Relaxed point defects in Na3VSe4 (Pna21)

Each is one defect in a periodic cell, named by the atoms that it adds and removes. Nearby atoms may have rearranged, and its site needn't be the most stable one. Unless it was free, the lattice is the bulk crystal's, which may come from another functional.

One interstitial Ag atom (AgNa24Se32V8, net moment 1 μB), relaxed in r2SCAN+rVV10 with the lattice free:
65
Lattice="6.7066 -0.0111 10.8501 0.0187 0.0206 -21.7087 13.4212 10.9104 10.836" pbc="T T T"
Na 2.814 1.507 -15.562
Na 6.159 3.952 -15.535
Se 7.716 5.894 -13.849
Na 2.877 1.479 -11.749
Na 6.108 4.015 -11.727
Se 5.727 1.278 -10.173
Se 8.984 4.191 -9.91
V 13.906 10.542 -9.586
V 10.521 5.895 -9.47
Se 2.26 0.42 -8.35
Se 12.857 9.05 -8.281
Se 9.471 7.381 -8.184
Na 3.888 2.784 -8.09
Na 7.221 2.631 -8.008
Se 8.804 4.099 -6.056
Se 5.416 1.373 -6.043
Se 11.04 6.727 -4.754
Se 14.346 9.606 -4.842
Na 2.715 1.511 -4.737
Na 6.183 3.98 -4.691
V 6.213 0.351 -4.157
V 9.576 5.083 -4.134
Se 17.84 10.525 -2.952
Se 7.332 1.794 -2.86
Se 7.784 5.852 -2.93
Se 10.636 3.585 -2.848
Na 16.138 8.225 -2.847
Na 12.821 8.216 -2.687
Na 6.314 3.91 -0.986
Na 2.858 1.426 -0.932
Se 11.286 6.839 -0.647
Se 14.682 9.562 -0.623
Se 9.066 4.179 0.626
Se 5.733 1.307 0.651
Na 13.924 7.024 0.773
Na 17.317 9.511 0.782
V 10.533 5.828 1.26
V 13.896 10.567 1.277
Se 12.342 5.035 2.413
Se 2.276 0.381 2.466
Se 9.493 7.304 2.584
Se 12.819 9.093 2.584
Na 7.29 2.756 2.7
Na 3.972 2.682 2.764
Na 13.821 6.937 4.564
Na 17.35 9.45 4.609
Se 5.46 1.348 4.816
Se 8.736 4.09 4.752
Se 11.082 6.742 6.017
Se 14.38 9.641 6.09
V 6.206 0.368 6.743
V 9.611 5.051 6.672
Se 17.829 10.49 7.855
Se 7.262 1.856 8.045
Se 10.738 3.446 7.965
Na 12.778 8.151 8.075
Na 16.152 8.178 8.124
Ag 9.563 5.174 9.545
Se 14.638 9.534 10.202
Se 11.314 6.946 10.33
Na 14.023 6.926 11.573
Na 17.306 9.393 11.584
Se 12.295 5.093 13.385
Na 13.962 6.865 15.392
Na 17.284 9.389 15.417
